Relaxed structures: P3121 Te(10-10) on P-421m BaSe3(100)

6 cells of Te(10-10) on 5 of BaSe3(100), with [1-21-3] along [010]; the film is strained by +1.2% and −4.3% in the plane and +1.5% along its normal. The learned potential PET-MAD placed the film on the substrate, for up to three pairs of terminations. DFT then relaxed up to 6 Å on each side of the interface, with the rest of the substrate held and the rest of the film rigid, and the same atoms of each slab alone.

The interface (Ba35Se105Te108), relaxed in r2SCAN+rVV10:
248
Lattice="0 7.3075 0 -21.143 0 0 0 0 64" pbc="T T F"
Se -19.036 2.006 7.538
Se -14.807 2.006 7.538
Se -10.578 2.006 7.538
Se -6.35 2.006 7.538
Se -2.121 2.006 7.538
Se -20.364 3.45 8.837
Se -16.136 3.45 8.837
Se -11.907 3.45 8.837
Se -7.679 3.45 8.837
Se -3.45 3.45 8.837
Ba -21.12 0.088 9.24
Ba -16.892 0.088 9.24
Ba -12.663 0.088 9.24
Ba -8.434 0.088 9.24
Ba -4.206 0.088 9.24
Se -19.063 4.957 10.233
Se -14.834 4.957 10.233
Se -10.606 4.957 10.233
Se -6.377 4.957 10.233
Se -2.148 4.957 10.233
Se -18.97 1.46 11.319
Se -14.741 1.46 11.319
Se -10.513 1.46 11.319
Se -6.284 1.46 11.319
Se -2.055 1.46 11.319
Ba -21.126 3.712 12.634
Ba -16.898 3.712 12.634
Ba -12.669 3.712 12.634
Ba -8.441 3.712 12.634
Ba -4.212 3.712 12.634
Se -17.648 0.042 12.716
Se -13.419 0.042 12.716
Se -9.19 0.042 12.716
Se -4.962 0.042 12.716
Se -0.733 0.042 12.716
Se -18.971 5.91 14.06
Se -14.742 5.91 14.06
Se -10.513 5.91 14.06
Se -6.285 5.91 14.06
Se -2.056 5.91 14.06
Se -19.087 2.256 14.919
Se -14.858 2.256 14.919
Se -10.63 2.256 14.919
Se -6.401 2.256 14.919
Se -2.172 2.256 14.919
Ba -16.914 0 16.316
Ba -12.686 0 16.316
Ba -8.457 0 16.316
Ba -4.229 0 16.316
Ba 0 0 16.316
Se -20.419 3.654 16.316
Se -16.19 3.654 16.316
Se -11.961 3.654 16.316
Se -7.733 3.654 16.316
Se -3.504 3.654 16.316
Se -19.087 5.051 17.713
Se -14.858 5.051 17.713
Se -10.63 5.051 17.713
Se -6.401 5.051 17.713
Se -2.172 5.051 17.713
Se -18.971 1.397 18.572
Se -14.742 1.397 18.572
Se -10.513 1.397 18.572
Se -6.285 1.397 18.572
Se -2.056 1.397 18.572
Se -17.639 0 19.97
Se -13.41 0 19.97
Se -9.182 0 19.97
Se -4.953 0 19.97
Se -0.724 0 19.97
Ba -16.914 3.654 19.97
Ba -12.686 3.654 19.97
Ba -8.457 3.654 19.97
Ba -4.229 3.654 19.97
Ba 0 3.654 19.97
Se -18.971 5.91 21.367
Se -14.742 5.91 21.367
Se -10.513 5.91 21.367
Se -6.285 5.91 21.367
Se -2.056 5.91 21.367
Se -19.087 2.256 22.226
Se -14.858 2.256 22.226
Se -10.63 2.256 22.226
Se -6.401 2.256 22.226
Se -2.172 2.256 22.226
Ba -16.914 0 23.624
Ba -12.686 0 23.624
Ba -8.457 0 23.624
Ba -4.229 0 23.624
Ba 0 0 23.624
Se -20.419 3.654 23.624
Se -16.19 3.654 23.624
Se -11.961 3.654 23.624
Se -7.733 3.654 23.624
Se -3.504 3.654 23.624
Se -19.087 5.051 25.021
Se -14.858 5.051 25.021
Se -10.63 5.051 25.021
Se -6.401 5.051 25.021
Se -2.172 5.051 25.021
Se -18.971 1.397 25.88
Se -14.742 1.397 25.88
Se -10.513 1.397 25.88
Se -6.285 1.397 25.88
Se -2.056 1.397 25.88
Se -9.172 7.293 27.235
Se -4.932 7.29 27.218
Se -0.715 7.301 27.246
Ba -21.138 3.619 27.301
Ba -16.907 3.619 27.331
Ba -12.689 3.629 27.288
Ba -8.429 3.623 27.289
Ba -4.204 3.619 27.309
Se -17.649 7.298 27.264
Se -13.408 7.3 27.253
Se -10.498 5.877 28.632
Se -6.275 5.903 28.618
Se -18.979 5.887 28.664
Se -14.741 5.919 28.679
Se -2.043 5.898 28.655
Se -10.667 2.233 29.545
Se -19.109 2.288 29.623
Se -6.386 2.315 29.576
Se -2.149 2.273 29.586
Se -14.832 2.364 29.739
Ba -8.41 0.012 30.708
Ba -4.216 7.289 30.724
Ba -16.957 0.001 30.782
Se -3.568 3.741 30.839
Ba -21.129 7.207 30.846
Ba -12.624 7.189 30.788
Se -20.474 3.734 30.981
Se -11.909 3.698 30.973
Se -7.69 3.811 30.979
Se -16.173 3.864 31.091
Se -10.338 5.004 32.171
Se -2.223 5.139 32.305
Se -6.366 5.29 32.283
Se -19.092 5.054 32.383
Se -14.871 5.388 32.384
Te -7.984 0.804 34.538
Te -18.506 0.894 34.628
Te -4.361 3.317 34.623
Te -11.575 5.816 34.711
Te -14.99 3.212 34.759
Te -0.608 5.898 34.781
Te -4.605 0.658 35.514
Te -11.834 3.035 35.615
Te -1.124 3.139 35.611
Te -8.265 5.416 35.633
Te -15.196 0.584 35.761
Te -18.662 5.541 35.793
Te -9.106 2.478 36.475
Te -19.611 2.574 36.591
Te -5.597 4.881 36.587
Te -1.978 0.153 36.653
Te -12.574 0.101 36.805
Te -16.033 4.859 36.784
Te -16.628 2.044 38.525
Te -6.076 2.039 38.537
Te -13.084 4.5 38.549
Te -2.543 4.497 38.526
Te -20.122 6.939 38.529
Te -9.573 6.919 38.506
Te -13.355 1.808 39.548
Te -2.784 1.808 39.548
Te -20.403 4.244 39.548
Te -9.831 4.244 39.548
Te -16.879 6.68 39.548
Te -6.307 6.68 39.548
Te -10.777 1.167 40.564
Te -0.205 1.167 40.564
Te -17.824 3.603 40.564
Te -7.253 3.603 40.564
Te -14.301 6.038 40.564
Te -3.729 6.038 40.564
Te -18.388 0.789 42.437
Te -7.816 0.789 42.437
Te -14.864 3.224 42.437
Te -4.292 3.224 42.437
Te -11.34 5.66 42.437
Te -0.769 5.66 42.437
Te -15.117 0.591 43.475
Te -4.545 0.591 43.475
Te -11.593 3.026 43.475
Te -1.022 3.026 43.475
Te -18.641 5.462 43.475
Te -8.069 5.462 43.475
Te -19.586 2.385 44.49
Te -9.015 2.385 44.49
Te -16.062 4.82 44.49
Te -5.491 4.82 44.49
Te -12.539 7.256 44.49
Te -1.967 7.256 44.49
Te -16.626 2.006 46.364
Te -6.054 2.006 46.364
Te -13.102 4.442 46.364
Te -2.53 4.442 46.364
Te -20.15 6.878 46.364
Te -9.578 6.878 46.364
Te -13.355 1.808 47.401
Te -2.784 1.808 47.401
Te -20.403 4.244 47.401
Te -9.831 4.244 47.401
Te -16.879 6.68 47.401
Te -6.307 6.68 47.401
Te -10.777 1.167 48.417
Te -0.205 1.167 48.417
Te -17.824 3.603 48.417
Te -7.253 3.603 48.417
Te -14.301 6.038 48.417
Te -3.729 6.038 48.417
Te -18.388 0.789 50.29
Te -7.816 0.789 50.29
Te -14.864 3.224 50.29
Te -4.292 3.224 50.29
Te -11.34 5.66 50.29
Te -0.769 5.66 50.29
Te -15.117 0.591 51.328
Te -4.545 0.591 51.328
Te -11.593 3.026 51.328
Te -1.022 3.026 51.328
Te -18.641 5.462 51.328
Te -8.069 5.462 51.328
Te -19.595 2.32 52.345
Te -9.023 2.32 52.345
Te -16.071 4.756 52.345
Te -5.499 4.756 52.345
Te -12.547 7.192 52.345
Te -1.976 7.192 52.345
Te -16.631 1.742 54.302
Te -6.06 1.742 54.302
Te -13.108 4.178 54.302
Te -2.536 4.178 54.302
Te -20.155 6.614 54.302
Te -9.584 6.614 54.302
Te -13.377 1.528 55.396
Te -2.806 1.528 55.396
Te -20.425 3.964 55.396
Te -9.854 3.964 55.396
Te -16.901 6.4 55.396
Te -6.33 6.4 55.396
Te -10.825 0.825 56.337
Te -0.254 0.825 56.337
Te -17.873 3.261 56.337
Te -7.301 3.261 56.337
Te -14.349 5.697 56.337
Te -3.777 5.697 56.337

The strained slab of P3121 Te(10-10) alone (Te108), relaxed in r2SCAN+rVV10:
108
Lattice="0 7.3075 0 -21.143 0 0 0 0 35.84" pbc="T T F"
Te -18.458 0.876 7.171
Te -7.887 0.874 7.171
Te -14.935 3.311 7.171
Te -4.362 3.312 7.17
Te -11.411 5.747 7.17
Te -0.838 5.749 7.17
Te -15.216 0.637 8.123
Te -4.645 0.639 8.126
Te -11.692 3.074 8.125
Te -1.12 3.075 8.124
Te -18.739 5.51 8.124
Te -8.169 5.508 8.125
Te -12.555 0.052 9.128
Te -1.983 0.054 9.128
Te -19.602 2.49 9.128
Te -9.031 2.487 9.129
Te -16.079 4.924 9.129
Te -5.507 4.924 9.127
Te -16.622 2.005 11.019
Te -6.051 2.004 11.02
Te -13.098 4.44 11.02
Te -2.527 4.44 11.02
Te -20.146 6.876 11.019
Te -9.574 6.876 11.02
Te -13.355 1.752 12.032
Te -2.784 1.752 12.032
Te -20.403 4.188 12.032
Te -9.831 4.188 12.032
Te -16.879 6.623 12.032
Te -6.307 6.623 12.032
Te -10.777 1.11 13.047
Te -0.205 1.11 13.047
Te -17.825 3.546 13.047
Te -7.253 3.546 13.047
Te -14.301 5.982 13.047
Te -3.729 5.982 13.047
Te -18.388 0.732 14.921
Te -7.816 0.732 14.921
Te -14.864 3.168 14.921
Te -4.293 3.168 14.921
Te -11.34 5.604 14.921
Te -0.769 5.604 14.921
Te -15.117 0.534 15.958
Te -4.546 0.534 15.958
Te -11.593 2.97 15.958
Te -1.022 2.97 15.958
Te -18.641 5.406 15.958
Te -8.069 5.406 15.958
Te -19.587 2.328 16.974
Te -9.015 2.328 16.974
Te -16.063 4.764 16.974
Te -5.491 4.764 16.974
Te -12.539 7.2 16.974
Te -1.967 7.2 16.974
Te -16.626 1.95 18.847
Te -6.054 1.95 18.847
Te -13.102 4.386 18.847
Te -2.531 4.386 18.847
Te -20.15 6.822 18.847
Te -9.578 6.822 18.847
Te -13.355 1.752 19.885
Te -2.784 1.752 19.885
Te -20.403 4.188 19.885
Te -9.831 4.188 19.885
Te -16.879 6.623 19.885
Te -6.307 6.623 19.885
Te -10.777 1.11 20.9
Te -0.205 1.11 20.9
Te -17.825 3.546 20.9
Te -7.253 3.546 20.9
Te -14.301 5.982 20.9
Te -3.729 5.982 20.9
Te -18.388 0.732 22.773
Te -7.816 0.732 22.773
Te -14.864 3.168 22.773
Te -4.293 3.168 22.773
Te -11.34 5.604 22.773
Te -0.769 5.604 22.773
Te -15.117 0.534 23.811
Te -4.546 0.534 23.811
Te -11.593 2.97 23.811
Te -1.022 2.97 23.811
Te -18.641 5.406 23.811
Te -8.069 5.406 23.811
Te -19.595 2.263 24.828
Te -9.023 2.263 24.828
Te -16.071 4.699 24.828
Te -5.5 4.699 24.828
Te -12.547 7.135 24.828
Te -1.976 7.135 24.828
Te -16.632 1.686 26.785
Te -6.06 1.686 26.785
Te -13.108 4.121 26.785
Te -2.536 4.121 26.785
Te -20.155 6.557 26.785
Te -9.584 6.557 26.785
Te -13.377 1.472 27.879
Te -2.806 1.472 27.879
Te -20.425 3.908 27.879
Te -9.854 3.908 27.879
Te -16.901 6.344 27.879
Te -6.33 6.344 27.879
Te -10.825 0.768 28.82
Te -0.254 0.768 28.82
Te -17.873 3.204 28.82
Te -7.301 3.204 28.82
Te -14.349 5.64 28.82
Te -3.777 5.64 28.82
